Relaxed structures from a DFT study of the Lomer edge dislocation in Ge (Fd-3m)

They can include metastable forms and reference structures, such as a clean host or a free molecule. Learned potentials proposed many of the starting structures, and made any amorphous part.

A clean dipole's atoms and cell (Ge280), relaxed in r2SCAN:
280
Lattice="19.962 -20.1924 -2.0262 19.9653 20.1924 1.9898 0 0 8.0304" pbc="T T T"
Ge 20.047 -18.037 -0.018
Ge 18.17 -16.551 -0.017
Ge 22.152 -16.592 -0.021
Ge 20.488 -12.272 -0.018
Ge 24.5 -12.272 -0.023
Ge 16.586 -12.212 -0.014
Ge 12.658 -12.088 -0.012
Ge 10.645 -10.764 -0.01
Ge 14.661 -10.765 -0.013
Ge 18.558 -10.794 -0.015
Ge 22.498 -10.822 -0.022
Ge 26.569 -10.848 -0.025
Ge 8.648 -6.774 -0.008
Ge 12.642 -6.773 -0.012
Ge 16.518 -6.609 -0.014
Ge 20.393 -6.493 -0.019
Ge 24.426 -6.453 -0.023
Ge 28.558 -6.307 -0.027
Ge 32.661 -6.307 -0.029
Ge 10.644 -5.475 -0.009
Ge 6.784 -5.266 -0.008
Ge 14.506 -5.266 -0.012
Ge 18.354 -5.058 -0.017
Ge 22.334 -5.035 -0.02
Ge 26.399 -4.957 -0.024
Ge 34.819 -4.957 -0.031
Ge 30.609 -4.774 -0.028
Ge 9.4 -1.312 -0.009
Ge 11.892 -1.313 -0.01
Ge 5.637 -0.823 -0.004
Ge 15.653 -0.822 -0.015
Ge 1.606 -0.747 -0.002
Ge 19.686 -0.747 -0.017
Ge 23.726 -0.695 -0.02
Ge 37.494 -0.693 -0.035
Ge 27.831 -0.554 -0.024
Ge 33.39 -0.554 -0.031
Ge 19.684 -19.445 1.99
Ge 22.334 -15.158 1.987
Ge 18.354 -15.133 1.991
Ge 20.393 -13.7 1.988
Ge 24.424 -13.739 1.984
Ge 16.517 -13.583 1.994
Ge 10.645 -9.428 1.998
Ge 14.661 -9.425 1.995
Ge 18.559 -9.399 1.992
Ge 22.499 -9.369 1.986
Ge 26.57 -9.344 1.982
Ge 30.609 -9.335 1.98
Ge 8.632 -8.105 1.999
Ge 12.657 -8.103 1.996
Ge 16.586 -7.98 1.994
Ge 20.487 -7.92 1.989
Ge 24.5 -7.92 1.984
Ge 28.583 -7.827 1.981
Ge 10.645 -4.174 1.998
Ge 6.871 -3.905 2
Ge 14.421 -3.905 1.996
Ge 18.171 -3.641 1.99
Ge 22.154 -3.601 1.987
Ge 26.269 -3.494 1.983
Ge 34.952 -3.495 1.976
Ge 30.61 -3.238 1.98
Ge 8.873 -2.599 1.998
Ge 12.418 -2.601 1.998
Ge 5.193 -2.22 2.003
Ge 16.097 -2.219 1.993
Ge 20.048 -2.155 1.99
Ge 24.069 -2.112 1.987
Ge 37.149 -2.111 1.972
Ge 28.239 -1.969 1.983
Ge 32.98 -1.97 1.976
Ge 8.275 1.97 2.002
Ge 13.017 1.97 1.994
Ge 4.106 2.111 2.006
Ge 17.186 2.112 1.991
Ge 21.207 2.155 1.988
Ge 25.158 2.219 1.985
Ge 36.062 2.22 1.974
Ge 28.838 2.601 1.981
Ge 32.382 2.599 1.98
Ge 10.645 3.239 1.998
Ge 6.303 3.495 2.002
Ge 14.987 3.495 1.995
Ge 19.101 3.601 1.991
Ge 23.084 3.641 1.988
Ge 26.835 3.905 1.982
Ge 34.384 3.905 1.978
Ge 30.61 4.174 1.98
Ge 8.621 7.827 2
Ge 12.673 7.827 1.997
Ge 16.755 7.92 1.994
Ge 20.768 7.92 1.989
Ge 24.669 7.98 1.984
Ge 28.598 8.103 1.982
Ge 10.646 9.335 1.998
Ge 14.685 9.344 1.995
Ge 18.756 9.37 1.992
Ge 22.697 9.399 1.986
Ge 26.594 9.425 1.983
Ge 24.738 13.583 1.984
Ge 16.831 13.739 1.994
Ge 20.862 13.7 1.989
Ge 22.901 15.134 1.987
Ge 18.921 15.158 1.991
Ge 20.047 -18.037 3.998
Ge 18.17 -16.551 3.998
Ge 22.152 -16.592 3.995
Ge 20.488 -12.272 3.997
Ge 24.5 -12.272 3.992
Ge 16.586 -12.212 4.001
Ge 12.658 -12.088 4.004
Ge 10.645 -10.764 4.005
Ge 14.661 -10.765 4.002
Ge 18.558 -10.794 4
Ge 22.498 -10.822 3.993
Ge 26.569 -10.848 3.99
Ge 8.648 -6.774 4.007
Ge 12.642 -6.773 4.004
Ge 16.518 -6.61 4.001
Ge 20.393 -6.493 3.996
Ge 24.426 -6.452 3.992
Ge 28.558 -6.307 3.989
Ge 32.662 -6.308 3.986
Ge 10.644 -5.476 4.006
Ge 6.784 -5.266 4.008
Ge 14.506 -5.266 4.003
Ge 18.354 -5.058 3.998
Ge 22.334 -5.035 3.995
Ge 26.399 -4.957 3.991
Ge 34.819 -4.957 3.984
Ge 30.609 -4.775 3.987
Ge 9.399 -1.312 4.006
Ge 11.891 -1.312 4.005
Ge 5.637 -0.823 4.011
Ge 15.653 -0.822 4
Ge 1.605 -0.747 4.013
Ge 19.686 -0.747 3.998
Ge 23.727 -0.694 3.995
Ge 37.494 -0.693 3.98
Ge 27.83 -0.555 3.991
Ge 33.39 -0.554 3.984
Ge 7.865 0.554 4.009
Ge 13.425 0.555 4.002
Ge 3.761 0.693 4.013
Ge 17.529 0.695 3.998
Ge 21.57 0.747 3.995
Ge 25.602 0.823 3.993
Ge 35.618 0.823 3.982
Ge 29.364 1.312 3.988
Ge 31.856 1.312 3.987
Ge 10.646 4.775 4.006
Ge 6.436 4.957 4.009
Ge 14.857 4.957 4.002
Ge 18.921 5.035 3.998
Ge 22.902 5.058 3.995
Ge 26.749 5.266 3.99
Ge 34.471 5.266 3.986
Ge 30.611 5.476 3.987
Ge 8.594 6.308 4.007
Ge 12.697 6.307 4.005
Ge 16.829 6.453 4.001
Ge 20.862 6.493 3.997
Ge 24.737 6.61 3.992
Ge 28.613 6.772 3.99
Ge 32.608 6.774 3.986
Ge 14.686 10.848 4.003
Ge 18.757 10.822 4
Ge 22.697 10.794 3.993
Ge 26.594 10.765 3.991
Ge 24.67 12.212 3.992
Ge 16.755 12.272 4.001
Ge 20.767 12.272 3.996
Ge 12.672 12.365 4.004
Ge 19.103 16.592 3.999
Ge 23.085 16.551 3.995
Ge 21.208 18.037 3.995
Ge 19.684 -19.445 6.005
Ge 22.334 -15.158 6.003
Ge 18.354 -15.133 6.006
Ge 20.393 -13.7 6.004
Ge 24.424 -13.739 5.999
Ge 16.517 -13.583 6.009
Ge 10.645 -9.428 6.013
Ge 14.662 -9.425 6.01
Ge 18.559 -9.399 6.007
Ge 22.499 -9.369 6.001
Ge 26.57 -9.344 5.998
Ge 30.609 -9.335 5.995
Ge 8.632 -8.104 6.015
Ge 12.657 -8.103 6.011
Ge 16.586 -7.98 6.009
Ge 20.487 -7.92 6.005
Ge 24.5 -7.92 5.999
Ge 28.583 -7.827 5.996
Ge 10.645 -4.174 6.013
Ge 6.871 -3.905 6.015
Ge 14.42 -3.905 6.011
Ge 18.171 -3.641 6.006
Ge 22.154 -3.601 6.002
Ge 26.268 -3.495 5.999
Ge 34.952 -3.495 5.992
Ge 30.611 -3.239 5.995
Ge 8.873 -2.599 6.013
Ge 12.417 -2.601 6.012
Ge 5.193 -2.22 6.019
Ge 16.097 -2.219 6.008
Ge 20.048 -2.155 6.005
Ge 24.069 -2.112 6.002
Ge 37.149 -2.111 5.987
Ge 28.239 -1.97 5.999
Ge 32.98 -1.97 5.991
Ge 8.275 1.97 6.017
Ge 13.016 1.97 6.01
Ge 4.106 2.111 6.021
Ge 17.186 2.112 6.006
Ge 21.208 2.155 6.003
Ge 25.158 2.219 6.001
Ge 36.062 2.221 5.99
Ge 28.838 2.601 5.995
Ge 32.382 2.599 5.995
Ge 10.645 3.239 6.013
Ge 6.303 3.495 6.017
Ge 14.987 3.495 6.01
Ge 19.102 3.601 6.006
Ge 23.084 3.641 6.003
Ge 26.835 3.904 5.997
Ge 34.384 3.905 5.993
Ge 30.61 4.175 5.995
Ge 8.621 7.827 6.015
Ge 12.672 7.827 6.012
Ge 16.755 7.92 6.009
Ge 20.768 7.92 6.004
Ge 24.669 7.981 5.999
Ge 28.598 8.104 5.997
Ge 10.646 9.335 6.013
Ge 14.685 9.344 6.011
Ge 18.756 9.37 6.007
Ge 22.696 9.4 6.001
Ge 26.594 9.426 5.999
Ge 24.738 13.583 5.999
Ge 16.831 13.739 6.009
Ge 20.862 13.7 6.005
Ge 22.901 15.133 6.002
Ge 18.922 15.158 6.006
Ge 7.865 0.554 8.024
Ge 13.424 0.554 8.017
Ge 3.762 0.693 8.028
Ge 17.529 0.694 8.013
Ge 21.569 0.748 8.011
Ge 25.602 0.821 8.008
Ge 35.618 0.823 7.997
Ge 29.364 1.313 8.003
Ge 31.856 1.312 8.003
Ge 10.646 4.775 8.021
Ge 6.436 4.957 8.025
Ge 14.857 4.958 8.017
Ge 18.922 5.035 8.013
Ge 22.901 5.058 8.01
Ge 26.749 5.266 8.005
Ge 34.471 5.266 8.001
Ge 30.611 5.475 8.003
Ge 8.594 6.308 8.023
Ge 12.697 6.307 8.02
Ge 16.829 6.453 8.016
Ge 20.862 6.493 8.012
Ge 24.737 6.609 8.007
Ge 28.613 6.773 8.004
Ge 32.607 6.774 8.001
Ge 14.686 10.849 8.018
Ge 18.757 10.822 8.015
Ge 22.697 10.794 8.009
Ge 26.594 10.766 8.006
Ge 24.67 12.212 8.007
Ge 16.755 12.272 8.016
Ge 20.767 12.272 8.012
Ge 12.672 12.366 8.02
Ge 19.103 16.592 8.014
Ge 23.085 16.551 8.01
Ge 21.208 18.037 8.011

A clean dipole's atoms and cell (Ge280), relaxed in r2SCAN:
280
Lattice="20.7852 -19.9625 -1.9808 19.6827 19.9625 2.0063 0 0 8.0304" pbc="T T T"
Ge 13.113 -2.262 -0.071
Ge 20.921 -19.254 0.027
Ge 18.998 -17.798 0.019
Ge 25.422 -13.552 0.022
Ge 17.331 -13.521 0.014
Ge 21.355 -13.514 0.018
Ge 27.542 -12.187 0.021
Ge 15.336 -12.129 0.013
Ge 19.353 -12.111 0.011
Ge 23.435 -12.106 0.018
Ge 13.361 -7.976 0.012
Ge 9.406 -7.901 0.019
Ge 17.344 -7.926 0.018
Ge 21.435 -7.909 0.004
Ge 25.57 -7.723 0.013
Ge 29.662 -7.729 0.023
Ge 15.303 -6.55 0.017
Ge 19.38 -6.57 0
Ge 11.402 -6.542 0.024
Ge 7.459 -6.448 0.01
Ge 23.414 -6.425 0.005
Ge 27.638 -6.231 0.019
Ge 31.702 -6.236 0.026
Ge 5.681 -2.257 0.006
Ge 9.633 -2.272 0.018
Ge 20.803 -2.285 0.048
Ge 34.21 -2.082 0.024
Ge 38.257 -2.149 0.027
Ge 24.721 -1.979 0.005
Ge 29.93 -1.221 0.015
Ge 7.69 -0.879 0.005
Ge 3.831 -0.727 0.001
Ge 36.329 -0.684 0.02
Ge 22.435 -0.571 -0.006
Ge 11.348 -0.477 0.013
Ge 32.377 -0.491 0.018
Ge 26.318 -0.163 0.013
Ge 17.031 -2.567 0.063
Ge 15.156 -1.049 0.112
Ge 18.721 -0.897 0.109
Ge 25.32 -3.538 1.891
Ge 21.746 0.896 1.922
Ge 25.31 1.049 1.919
Ge 19.181 -16.375 2.029
Ge 23.201 -16.388 2.032
Ge 25.315 -14.992 2.028
Ge 17.245 -14.915 2.021
Ge 21.238 -14.943 2.025
Ge 11.373 -10.704 2.021
Ge 15.367 -10.742 2.019
Ge 19.395 -10.704 2.019
Ge 23.497 -10.663 2.025
Ge 27.578 -10.691 2.028
Ge 13.375 -9.342 2.019
Ge 17.363 -9.332 2.017
Ge 21.441 -9.315 2.018
Ge 25.553 -9.208 2.025
Ge 29.621 -9.216 2.043
Ge 11.412 -5.152 2.017
Ge 15.198 -5.163 2.019
Ge 19.327 -5.225 2.031
Ge 7.516 -5.065 2.02
Ge 23.326 -5.013 2.03
Ge 27.649 -4.673 1.988
Ge 31.719 -4.72 2.033
Ge 17.262 -3.944 2.02
Ge 9.513 -3.666 2.021
Ge 21.2 -3.67 2.035
Ge 5.559 -3.644 2.016
Ge 13.261 -3.603 2.016
Ge 33.967 -3.5 2.031
Ge 29.736 -3.036 2.018
Ge 14.148 0.163 2.018
Ge 8.087 0.491 2.013
Ge 29.116 0.477 2.018
Ge 18.031 0.57 2.036
Ge 4.135 0.684 2.01
Ge 36.633 0.727 2.03
Ge 32.775 0.878 2.026
Ge 10.535 1.219 2.016
Ge 15.745 1.978 2.026
Ge 2.207 2.149 2.004
Ge 6.255 2.081 2.007
Ge 19.664 2.285 1.983
Ge 30.831 2.272 2.012
Ge 34.783 2.257 2.025
Ge 23.436 2.567 1.968
Ge 8.763 6.235 2.005
Ge 12.828 6.229 2.012
Ge 17.052 6.424 2.026
Ge 33.006 6.448 2.021
Ge 29.063 6.543 2.007
Ge 21.086 6.569 2.03
Ge 25.162 6.55 2.014
Ge 10.803 7.727 2.008
Ge 14.896 7.722 2.018
Ge 19.031 7.909 2.026
Ge 23.122 7.926 2.013
Ge 31.059 7.902 2.011
Ge 27.104 7.977 2.019
Ge 17.03 12.105 2.013
Ge 21.112 12.11 2.019
Ge 25.129 12.129 2.018
Ge 12.923 12.186 2.009
Ge 19.109 13.514 2.013
Ge 23.133 13.521 2.017
Ge 15.043 13.551 2.009
Ge 21.466 17.797 2.011
Ge 19.543 19.254 2.004
Ge 27.352 2.263 2.102
Ge 15.182 -1.053 3.913
Ge 15.145 3.537 3.899
Ge 20.922 -19.254 4.042
Ge 18.998 -17.798 4.034
Ge 25.424 -13.551 4.035
Ge 17.334 -13.519 4.031
Ge 21.356 -13.514 4.035
Ge 27.546 -12.188 4.034
Ge 15.34 -12.124 4.027
Ge 19.356 -12.108 4.029
Ge 23.435 -12.106 4.031
Ge 13.357 -7.978 4.027
Ge 9.403 -7.902 4.017
Ge 17.328 -7.94 4.024
Ge 21.427 -7.919 4.033
Ge 25.565 -7.721 4.036
Ge 29.628 -7.686 4.038
Ge 15.297 -6.55 4.023
Ge 19.363 -6.595 4.036
Ge 7.455 -6.451 4.026
Ge 11.398 -6.543 4.011
Ge 23.409 -6.445 4.035
Ge 27.586 -6.162 4.034
Ge 31.697 -6.231 4.043
Ge 17.069 -2.557 3.971
Ge 25.248 -2.401 4.026
Ge 5.687 -2.256 4.028
Ge 9.648 -2.266 4.019
Ge 20.938 -2.215 4.004
Ge 34.194 -2.081 4.039
Ge 38.252 -2.149 4.043
Ge 29.895 -1.224 4.031
Ge 7.697 -0.878 4.02
Ge 18.782 -0.908 3.959
Ge 3.834 -0.728 4.017
Ge 36.322 -0.684 4.036
Ge 11.369 -0.47 4.01
Ge 32.358 -0.488 4.031
Ge 22.323 -0.247 4.02
Ge 24.815 -0.082 4.034
Ge 10.729 3.034 4.011
Ge 6.499 3.498 4.014
Ge 19.312 3.629 4.028
Ge 34.91 3.65 4.031
Ge 27.223 3.748 4.029
Ge 30.947 3.657 4.029
Ge 23.231 3.838 4.029
Ge 8.747 4.717 4.01
Ge 12.816 4.673 3.982
Ge 17.165 4.984 4.04
Ge 32.947 5.06 4.028
Ge 21.183 5.183 4.041
Ge 25.226 5.179 4.026
Ge 29.105 5.212 4.029
Ge 10.844 9.215 4.027
Ge 14.906 9.213 4.021
Ge 19.02 9.325 4.025
Ge 23.108 9.324 4.022
Ge 27.086 9.336 4.025
Ge 12.884 10.695 4.019
Ge 16.963 10.668 4.021
Ge 21.073 10.699 4.023
Ge 25.098 10.742 4.023
Ge 29.086 10.688 4.025
Ge 19.226 14.944 4.021
Ge 23.223 14.918 4.026
Ge 15.15 14.989 4.018
Ge 17.263 16.387 4.014
Ge 21.285 16.375 4.018
Ge 13.134 -2.263 4.103
Ge 19.179 -16.376 6.044
Ge 23.201 -16.388 6.047
Ge 25.314 -14.99 6.043
Ge 17.241 -14.919 6.035
Ge 21.239 -14.944 6.04
Ge 11.379 -10.688 6.036
Ge 15.367 -10.742 6.038
Ge 19.392 -10.7 6.038
Ge 23.502 -10.669 6.04
Ge 27.582 -10.696 6.042
Ge 13.379 -9.336 6.036
Ge 17.357 -9.324 6.039
Ge 21.446 -9.326 6.036
Ge 25.559 -9.215 6.04
Ge 29.622 -9.217 6.034
Ge 11.36 -5.212 6.032
Ge 15.239 -5.179 6.035
Ge 19.282 -5.183 6.02
Ge 7.518 -5.06 6.033
Ge 23.301 -4.985 6.021
Ge 17.235 -3.838 6.032
Ge 9.518 -3.657 6.032
Ge 13.243 -3.748 6.032
Ge 5.554 -3.65 6.03
Ge 21.154 -3.629 6.033
Ge 33.966 -3.499 6.047
Ge 29.737 -3.035 6.049
Ge 15.651 0.081 6.027
Ge 18.144 0.247 6.041
Ge 8.106 0.488 6.03
Ge 4.143 0.684 6.026
Ge 36.63 0.727 6.044
Ge 32.767 0.877 6.041
Ge 10.569 1.223 6.03
Ge 2.212 2.148 6.019
Ge 6.271 2.08 6.022
Ge 27.331 2.263 5.958
Ge 30.816 2.266 6.042
Ge 34.778 2.256 6.033
Ge 15.216 2.4 6.034
Ge 8.768 6.23 6.018
Ge 12.88 6.16 6.027
Ge 17.057 6.444 6.026
Ge 29.067 6.543 6.05
Ge 33.01 6.451 6.035
Ge 21.103 6.595 6.025
Ge 25.168 6.55 6.039
Ge 10.838 7.684 6.023
Ge 14.9 7.72 6.026
Ge 19.039 7.918 6.029
Ge 23.137 7.94 6.037
Ge 31.062 7.903 6.044
Ge 27.108 7.978 6.034
Ge 17.03 12.106 6.031
Ge 21.109 12.108 6.032
Ge 25.125 12.124 6.034
Ge 12.919 12.187 6.028
Ge 19.108 13.513 6.027
Ge 23.131 13.518 6.031
Ge 15.041 13.55 6.026
Ge 21.466 17.798 6.027
Ge 19.542 19.254 6.02
Ge 27.65 -4.675 6.079
Ge 31.718 -4.719 6.051
Ge 29.096 0.469 6.051
Ge 21.684 0.908 6.101
Ge 25.284 1.053 6.148
Ge 19.528 2.214 6.057
Ge 23.397 2.556 6.09
Ge 25.322 -3.538 6.162
Ge 10.729 3.035 8.043
Ge 6.498 3.499 8.031
Ge 27.205 3.603 8.045
Ge 34.905 3.644 8.045
Ge 19.266 3.669 8.026
Ge 30.951 3.666 8.04
Ge 23.203 3.944 8.041
Ge 8.746 4.718 8.028
Ge 17.14 5.012 8.031
Ge 32.949 5.065 8.041
Ge 21.139 5.225 8.031
Ge 25.267 5.163 8.042
Ge 29.053 5.152 8.044
Ge 10.845 9.215 8.018
Ge 14.913 9.206 8.036
Ge 19.025 9.314 8.043
Ge 23.102 9.331 8.044
Ge 27.09 9.343 8.042
Ge 12.888 10.69 8.033
Ge 16.969 10.662 8.036
Ge 21.069 10.703 8.042
Ge 25.097 10.742 8.042
Ge 29.092 10.705 8.041
Ge 19.226 14.942 8.036
Ge 23.22 14.915 8.04
Ge 15.15 14.991 8.033
Ge 17.263 16.387 8.029
Ge 21.284 16.375 8.033
Ge 12.816 4.671 8.073
Ge 15.146 3.537 8.17

A clean dipole's atoms and cell (Ge280), relaxed in r2SCAN:
280
Lattice="20.5483 -20.2293 -2.0024 19.3551 20.2293 1.9857 0 0 8.0304" pbc="T T T"
Ge 20.291 -19.519 0.017
Ge 22.383 -18.077 0.014
Ge 16.739 -13.814 0.014
Ge 20.725 -13.761 0.015
Ge 24.738 -13.732 0.013
Ge 18.743 -12.354 0.014
Ge 14.839 -12.327 0.015
Ge 22.752 -12.283 0.013
Ge 26.766 -12.24 0.022
Ge 12.913 -8.161 0.013
Ge 8.903 -8.118 0.015
Ge 16.784 -8.114 0.014
Ge 20.74 -7.992 0.01
Ge 24.773 -7.798 0.006
Ge 28.873 -7.844 0.01
Ge 10.905 -6.846 0.016
Ge 14.802 -6.704 0.013
Ge 7.05 -6.569 0.014
Ge 18.691 -6.622 0.011
Ge 31.013 -6.521 0.028
Ge 22.657 -6.438 0.005
Ge 26.808 -6.309 0.005
Ge 12.193 -2.733 0.013
Ge 9.631 -2.567 0.01
Ge 16.232 -2.556 0.012
Ge 5.64 -2.183 0.012
Ge 19.985 -2.209 0.001
Ge 37.405 -2.16 -0.003
Ge 29.337 -2.137 -0.022
Ge 33.345 -2.119 -0.002
Ge 23.995 -2.027 -0.009
Ge 14.148 -1.29 0.014
Ge 7.839 -0.828 -0.003
Ge 17.847 -0.787 0
Ge 3.669 -0.729 0.011
Ge 31.37 -0.664 -0.004
Ge 35.445 -0.715 -0.006
Ge 21.798 -0.645 0.001
Ge 11.804 1.023 1.075
Ge 18.564 -16.664 2.023
Ge 22.576 -16.642 2.022
Ge 16.625 -15.232 2.022
Ge 20.614 -15.202 2.022
Ge 24.657 -15.196 2.017
Ge 14.875 -10.951 2.021
Ge 18.797 -10.926 2.02
Ge 22.801 -10.818 2.018
Ge 26.793 -10.75 2.014
Ge 12.954 -9.494 2.019
Ge 16.823 -9.507 2.021
Ge 20.769 -9.437 2.015
Ge 28.873 -9.353 2.013
Ge 24.783 -9.28 2.016
Ge 10.855 -5.541 2.023
Ge 14.7 -5.356 2.027
Ge 7.095 -5.188 2.021
Ge 18.579 -5.231 2.032
Ge 22.535 -4.981 2.016
Ge 31.031 -5.005 2.01
Ge 26.743 -4.787 2.018
Ge 12.675 -4.039 2.024
Ge 9.117 -3.889 2.021
Ge 16.542 -3.852 2.046
Ge 5.305 -3.593 2.02
Ge 20.37 -3.617 2.016
Ge 33.139 -3.568 2.008
Ge 28.983 -3.515 2.014
Ge 24.451 -3.42 2.017
Ge 13.811 0.086 1.994
Ge 7.874 0.624 2.009
Ge 17.472 0.634 2.006
Ge 3.8 0.709 2.016
Ge 35.568 0.718 2.003
Ge 21.421 0.773 2.008
Ge 31.414 0.807 1.997
Ge 25.281 1.183 1.976
Ge 15.278 2.001 2.001
Ge 5.91 2.109 2.009
Ge 37.683 2.144 2.002
Ge 9.871 2.152 1.973
Ge 19.28 2.203 2.007
Ge 33.601 2.176 2
Ge 23.124 2.458 2.005
Ge 29.642 2.557 1.995
Ge 27.098 2.742 1.999
Ge 12.417 6.306 2.003
Ge 16.571 6.434 2.003
Ge 8.218 6.508 2.031
Ge 20.522 6.636 2.001
Ge 32.18 6.561 2
Ge 24.426 6.708 1.999
Ge 28.324 6.842 2
Ge 10.355 7.837 2.012
Ge 14.455 7.792 2.001
Ge 18.478 7.999 2.003
Ge 22.441 8.113 1.999
Ge 30.327 8.11 1.999
Ge 26.317 8.16 2.001
Ge 12.466 12.23 2.023
Ge 16.481 12.274 2.004
Ge 20.489 12.345 2.001
Ge 24.392 12.318 1.999
Ge 14.493 13.725 2.005
Ge 18.507 13.753 2
Ge 22.492 13.806 1.999
Ge 20.908 18.077 1.998
Ge 18.947 19.512 1.998
Ge 20.285 -19.519 4.031
Ge 22.375 -18.077 4.03
Ge 16.74 -13.813 4.03
Ge 20.725 -13.761 4.029
Ge 24.739 -13.732 4.024
Ge 18.743 -12.352 4.028
Ge 14.84 -12.325 4.03
Ge 22.751 -12.281 4.025
Ge 26.766 -12.237 4.006
Ge 12.915 -8.167 4.028
Ge 8.905 -8.117 4.029
Ge 16.791 -8.12 4.03
Ge 20.754 -8.006 4.026
Ge 24.777 -7.799 4.028
Ge 28.877 -7.845 4.017
Ge 10.908 -6.849 4.029
Ge 14.806 -6.715 4.03
Ge 7.052 -6.568 4.029
Ge 18.71 -6.643 4.028
Ge 31.014 -6.515 3.998
Ge 22.661 -6.441 4.026
Ge 26.815 -6.314 4.025
Ge 12.134 -2.749 4.03
Ge 9.59 -2.564 4.034
Ge 16.108 -2.465 4.024
Ge 5.631 -2.183 4.028
Ge 19.952 -2.21 4.022
Ge 37.397 -2.16 4.012
Ge 33.322 -2.117 4.02
Ge 23.954 -2.008 4.028
Ge 7.818 -0.814 4.032
Ge 17.811 -0.78 4.021
Ge 3.664 -0.725 4.026
Ge 35.432 -0.716 4.013
Ge 21.76 -0.641 4.023
Ge 31.358 -0.631 4.02
Ge 25.421 -0.093 4.035
Ge 14.781 3.413 4.012
Ge 10.249 3.507 4.015
Ge 6.093 3.561 4.021
Ge 18.862 3.61 4.013
Ge 33.927 3.586 4.009
Ge 22.69 3.845 3.983
Ge 30.115 3.882 4.008
Ge 26.557 4.032 4.005
Ge 12.49 4.78 4.011
Ge 8.201 4.998 4.019
Ge 16.697 4.974 4.013
Ge 20.653 5.224 3.997
Ge 32.137 5.181 4.008
Ge 24.532 5.349 4.002
Ge 28.377 5.534 4.006
Ge 10.359 9.346 4.016
Ge 14.449 9.273 4.013
Ge 18.463 9.43 4.014
Ge 30.304 9.442 4.006
Ge 22.409 9.5 4.008
Ge 26.278 9.487 4.01
Ge 12.439 10.743 4.015
Ge 16.431 10.811 4.011
Ge 28.284 10.78 4.008
Ge 20.435 10.919 4.009
Ge 24.357 10.944 4.008
Ge 14.575 15.189 4.012
Ge 18.618 15.194 4.007
Ge 22.607 15.225 4.007
Ge 16.656 16.634 4.006
Ge 20.668 16.657 4.006
Ge 29.361 -2.16 4.056
Ge 13.951 -1.191 4.053
Ge 27.428 -1.031 4.954
Ge 18.558 -16.664 6.038
Ge 22.562 -16.639 6.037
Ge 16.621 -15.232 6.037
Ge 20.604 -15.2 6.037
Ge 24.635 -15.192 6.034
Ge 14.875 -10.951 6.038
Ge 18.799 -10.927 6.038
Ge 22.804 -10.822 6.036
Ge 26.81 -10.775 6.03
Ge 12.952 -9.494 6.037
Ge 16.823 -9.508 6.039
Ge 20.772 -9.439 6.036
Ge 28.874 -9.351 6.029
Ge 24.793 -9.296 6.033
Ge 10.86 -5.547 6.036
Ge 14.704 -5.353 6.031
Ge 7.097 -5.189 6.037
Ge 18.583 -5.23 6.022
Ge 31.131 -5.114 6.032
Ge 22.552 -4.978 6.029
Ge 26.812 -4.787 6.027
Ge 12.676 -4.04 6.035
Ge 9.123 -3.896 6.041
Ge 16.547 -3.848 6.005
Ge 5.308 -3.594 6.037
Ge 20.38 -3.619 6.026
Ge 29.155 -3.645 6.042
Ge 33.164 -3.586 6.025
Ge 24.492 -3.437 6.019
Ge 17.434 0.637 6.028
Ge 3.787 0.708 6.035
Ge 7.862 0.657 6.033
Ge 35.563 0.722 6.018
Ge 21.385 0.78 6.029
Ge 31.393 0.821 6.032
Ge 25.084 1.283 6.015
Ge 15.237 2.02 6.038
Ge 5.887 2.112 6.031
Ge 37.679 2.145 6.016
Ge 19.247 2.202 6.028
Ge 33.592 2.176 6.017
Ge 23 2.548 6.017
Ge 29.601 2.56 6.019
Ge 27.039 2.726 6.016
Ge 12.424 6.302 6.024
Ge 16.575 6.431 6.024
Ge 8.219 6.514 6.001
Ge 20.541 6.614 6.018
Ge 32.182 6.561 6.015
Ge 24.43 6.697 6.016
Ge 28.327 6.839 6.013
Ge 10.359 7.837 6.019
Ge 14.46 7.791 6.023
Ge 18.492 7.985 6.019
Ge 22.448 8.107 6.015
Ge 30.329 8.111 6.014
Ge 26.319 8.154 6.016
Ge 12.466 12.233 6.007
Ge 16.48 12.276 6.016
Ge 20.489 12.347 6.015
Ge 24.393 12.32 6.014
Ge 14.494 13.725 6.016
Ge 18.507 13.754 6.014
Ge 22.493 13.807 6.014
Ge 20.904 18.078 6.013
Ge 18.941 19.512 6.012
Ge 13.777 0.115 6.09
Ge 9.895 2.13 6.051
Ge 11.501 0.494 6.837
Ge 27.731 -0.501 7.222
Ge 25.455 -0.122 7.969
Ge 14.74 3.43 8.04
Ge 6.068 3.579 8.034
Ge 10.077 3.638 8.018
Ge 18.852 3.612 8.033
Ge 33.924 3.587 8.022
Ge 30.11 3.888 8.019
Ge 26.556 4.033 8.024
Ge 12.421 4.78 8.032
Ge 16.68 4.971 8.031
Ge 8.101 5.107 8.028
Ge 20.649 5.222 8.038
Ge 32.135 5.182 8.022
Ge 24.528 5.346 8.028
Ge 28.373 5.54 8.023
Ge 10.358 9.344 8.03
Ge 14.439 9.289 8.027
Ge 18.46 9.431 8.023
Ge 30.303 9.441 8.022
Ge 22.409 9.501 8.021
Ge 26.28 9.487 8.022
Ge 12.422 10.768 8.029
Ge 16.428 10.815 8.023
Ge 28.284 10.781 8.023
Ge 20.433 10.92 8.022
Ge 24.357 10.944 8.021
Ge 14.597 15.185 8.025
Ge 18.628 15.193 8.022
Ge 22.611 15.224 8.022
Ge 16.67 16.632 8.022
Ge 20.674 16.657 8.021
Ge 22.685 3.841 8.054
